Relaxed crystal structures

HgBeO2 (I-42d), relaxed in r2SCAN+rVV10:
{"group": "I-42d", "cell": {"a": 4.689, "c": 7.784}, "sites": [["Hg", "4a", 0, 0, 0], ["Be", "4b", 0, 0, 0.5], ["O", "8d", 0.3636, 0.25, 0.125]]}

HgBeO2 (I-4m2), relaxed in r2SCAN+rVV10:
{"group": "I-4m2", "cell": {"a": 2.913, "c": 11.23}, "sites": [["Be", "2a", 0, 0, 0], ["Hg", "2c", 0, 0.5, 0.25], ["O", "4f", 0, 0.5, 0.0742]]}

MgHgS2 (P-4m2), relaxed in r2SCAN+rVV10:
{"group": "P-4m2", "cell": {"a": 4.518, "c": 4.173}, "sites": [["Mg", "1a", 0, 0, 0], ["Hg", "1b", 0.5, 0.5, 0], ["S", "2g", 0, 0.5, 0.2936]]}

HgBeO2 (P-1), relaxed in r2SCAN+rVV10:
{"group": "P-1", "cell": {"a": 5.438, "b": 4.575, "c": 16.528, "alpha": 85.4, "beta": 83.24, "gamma": 91.01}, "sites": [["Hg", "2i", 0.5106, 0.2365, 0.0877], ["Hg", "2i", 0.009, 0.7384, 0.0875], ["Hg", "2i", 0.5307, 0.7163, 0.2601], ["Hg", "2i", 0.0396, 0.2208, 0.2618], ["Be", "2i", 0.7829, 0.8566, 0.409], ["Be", "2i", 0.2675, 0.8627, 0.4493], ["Be", "2i", 0.0272, 0.3421, 0.4506], ["Be", "2i", 0.5107, 0.3411, 0.4484], ["O", "2i", 0.235, 1.0729, 0.0321], ["O", "2i", 0.7845, 0.4036, 0.1436], ["O", "2i", 0.2549, 0.5581, 0.2057], ["O", "2i", 0.8255, 0.8672, 0.3078], ["O", "2i", 0.7712, 0.183, 0.4378], ["O", "2i", 0.2778, 0.195, 0.418], ["O", "2i", 0.0163, 0.6912, 0.4415], ["O", "2i", 0.5217, 0.6896, 0.4395]]}

HgBeO2 (P1), relaxed in r2SCAN+rVV10:
{"group": "P1", "cell": {"a": 5.494, "b": 3.775, "c": 27.106, "alpha": 92.69, "beta": 90.91, "gamma": 90.56}, "sites": [["Be", "1a", 0, 0.02, 0.007], ["Be", "1a", 0.4966, -0.0232, -0.004], ["Be", "1a", 0.2559, 0.4788, 0.0444], ["Be", "1a", 0.7481, 0.4814, 0.0442], ["Be", "1a", 1.0068, -0.0053, 0.0967], ["Be", "1a", 0.5052, -0.0068, 0.0949], ["Be", "1a", 0.261, 0.5103, 0.1452], ["Be", "1a", 0.7589, 0.5104, 0.1434], ["Be", "1a", 1.0182, 0.0319, 0.1956], ["Be", "1a", 0.5102, 0.0308, 0.1958], ["Be", "1a", 0.2693, 0.5608, 0.2443], ["Be", "1a", 0.7662, 0.5965, 0.2329], ["O", "1a", 0.2448, 0.1992, -0.0033], ["O", "1a", 0.7534, 0.1963, -0.002], ["O", "1a", 1.0031, 0.7235, 0.046], ["O", "1a", 0.5015, 0.7239, 0.0448], ["O", "1a", 0.2562, 0.2427, 0.0955], ["O", "1a", 0.7563, 0.2421, 0.0951], ["O", "1a", 1.0102, 0.7589, 0.1451], ["O", "1a", 0.5103, 0.7595, 0.1446], ["O", "1a", 0.2644, 0.2749, 0.1954], ["O", "1a", 0.7646, 0.2735, 0.1941], ["O", "1a", 1.0146, 0.781, 0.2427], ["O", "1a", 0.5229, 0.7804, 0.2427], ["O", "1a", 0.2747, 0.3973, 0.3003], ["O", "1a", 0.8821, 0.6861, 0.3758], ["O", "1a", 0.3967, 0.0019, 0.4097], ["O", "1a", 1.0063, 0.2938, 0.488], ["O", "1a", 0.5245, 0.6355, 0.5241], ["O", "1a", 0.136, 0.9209, 0.6017], ["O", "1a", 0.6515, 0.2554, 0.638], ["O", "1a", 0.2629, 0.5411, 0.7156], ["O", "1a", 0.7796, 0.8786, 0.7519], ["O", "1a", 0.3892, 0.171, 0.8299], ["O", "1a", 0.9072, 0.4861, 0.8648], ["O", "1a", 0.5164, 0.7621, 0.9407], ["Hg", "1a", 0.5759, 0.5407, 0.3388], ["Hg", "1a", 0.0651, 0.0268, 0.3323], ["Hg", "1a", 0.7, 0.149, 0.4494], ["Hg", "1a", 0.1995, 0.6487, 0.4486], ["Hg", "1a", 0.8303, 0.7774, 0.5629], ["Hg", "1a", 0.3302, 0.2779, 0.5628], ["Hg", "1a", 0.9572, 0.3981, 0.6768], ["Hg", "1a", 0.457, 0.8981, 0.6767], ["Hg", "1a", 0.0851, 0.0218, 0.7908], ["Hg", "1a", 0.5843, 0.5238, 0.7907], ["Hg", "1a", 0.209, 0.6095, 0.905], ["Hg", "1a", 0.713, 0.1336, 0.9039]]}

HgBeO2 (P21), relaxed in r2SCAN+rVV10:
{"group": "P2_1", "cell": {"a": 4.766, "b": 4.411, "c": 28.051, "beta": 91.97}, "sites": [["Be", "2a", 0.5871, -0.0281, 0.0244], ["Be", "2a", 0.9202, 0.4704, 0.0221], ["Be", "2a", 0.1004, -0.0292, 0.0736], ["Be", "2a", 0.4287, 0.4724, 0.0725], ["Be", "2a", 0.6156, -0.0195, 0.1188], ["Be", "2a", 0.8994, 0.5, 0.1077], ["O", "2a", 0.59, 0.3498, 0.0232], ["O", "2a", 0.9191, 0.8477, 0.0242], ["O", "2a", 0.1017, 0.3478, 0.0715], ["O", "2a", 0.4272, 0.8484, 0.0726], ["O", "2a", 0.6214, 0.3433, 0.1163], ["O", "2a", 0.9326, 0.839, 0.118], ["O", "2a", 0.4999, 0.9127, 0.1735], ["O", "2a", 0.8737, 0.5835, 0.2496], ["O", "2a", 0.3634, 1.0759, 0.2828], ["O", "2a", 0.7965, 0.4789, 0.3653], ["O", "2a", 0.308, 0.9779, 0.4001], ["O", "2a", 0.7462, 0.5697, 0.4826], ["Hg", "2a", 0.6717, 0.2592, 0.2116], ["Hg", "2a", 0.1653, 0.7513, 0.2065], ["Hg", "2a", 0.5801, 0.7772, 0.324], ["Hg", "2a", 0.0809, 0.2771, 0.3243], ["Hg", "2a", 0.5271, 0.2737, 0.4414], ["Hg", "2a", 0.027, 0.7736, 0.4413]]}

HgBeO2 (P21), relaxed in r2SCAN+rVV10:
{"group": "P2_1", "cell": {"a": 5.451, "b": 3.796, "c": 27.621, "beta": 86.04}, "sites": [["Be", "2a", 0.1159, 0.4834, 0.0247], ["Be", "2a", 0.6175, 0.4841, 0.0228], ["Be", "2a", 0.8532, -0.0127, 0.0739], ["Be", "2a", 0.3448, -0.013, 0.0747], ["Be", "2a", 0.0836, 0.5, 0.1219], ["Be", "2a", 0.5859, 0.5398, 0.1107], ["O", "2a", 0.8665, 0.733, 0.024], ["O", "2a", 0.3665, 0.7323, 0.0246], ["O", "2a", 0.0987, 0.2314, 0.0739], ["O", "2a", 0.6, 0.2304, 0.0727], ["O", "2a", 0.8295, 0.7222, 0.1202], ["O", "2a", 0.3367, 0.7207, 0.1204], ["O", "2a", 0.0687, 0.314, 0.1768], ["O", "2a", 0.6398, 0.596, 0.2518], ["O", "2a", 0.1336, 0.085, 0.2877], ["O", "2a", 0.6972, 0.7793, 0.3663], ["O", "2a", 0.1896, 0.2833, 0.4031], ["O", "2a", 0.7533, 0.5884, 0.4816], ["Hg", "2a", 0.355, 0.4445, 0.2148], ["Hg", "2a", 0.8474, 0.9387, 0.2091], ["Hg", "2a", 0.4146, 0.9349, 0.3275], ["Hg", "2a", 0.9141, 0.4328, 0.3266], ["Hg", "2a", 0.4713, 0.4357, 0.4424], ["Hg", "2a", 0.9713, 0.9356, 0.4423]]}
